Tetragonal ScV4N5 from first principles

The formula and the starting structure were drawn at random, so another structure may well be more stable.

Method
The geometry is from PBE (Quantum ESPRESSO, 40 Ry cutoff) under symmetry constraints. Values from the machine-learned potential SevenNet-0 follow a separate relaxation.

Computing times, on virtual CPUs of a shared server
Method | k-points | One run
PBE (Quantum ESPRESSO) | 4×4×10 | 1.9 min on 4 CPUs
SevenNet-0 | n/a | under 1 s on 1 CPU
One run is the wall time to compute the 10-atom cell from scratch, at fixed geometry with those k-points, plus any analysis of its bands, orbitals and charges, which differs between methods.

The density of states is a broadened average over interpolated bands, and can be 20% or more from the value at the Fermi level itself.

Structure
The crystal is tetragonal (P4/mmm). Its primitive cell in fractional coordinates:
a, b, c = 7.095, 7.095, 3.07 Å; α, β, γ = 90°, 90°, 90°
N 0 0 0
N 0.2838 0.2838 0.5
N 0.7162 0.2838 0.5
N 0.7162 0.7162 0.5
N 0.2838 0.7162 0.5
Sc 0.5 0.5 0.5
V 0.189 0.189 0
V 0.811 0.189 0
V 0.189 0.811 0
V 0.811 0.811 0

Stability
At 0 K, PBE finds it unstable, with imaginary vibration at the zone centre (down to 61i cm⁻¹).

Properties
Property | PBE | SevenNet-0
Formation energy (eV/atom) | −0.554 | −0.604
Volume per atom (Å³) | 15.46 | 15.37
Density of states at E_F (states/eV per atom) | 0.60 | n/a
Highest phonon at Γ (cm⁻¹) | 745 | 633

It has no band gap in PBE, and the states at the Fermi level are mainly V d. In GPAW, PBE gives a formation energy of −0.484 eV/atom.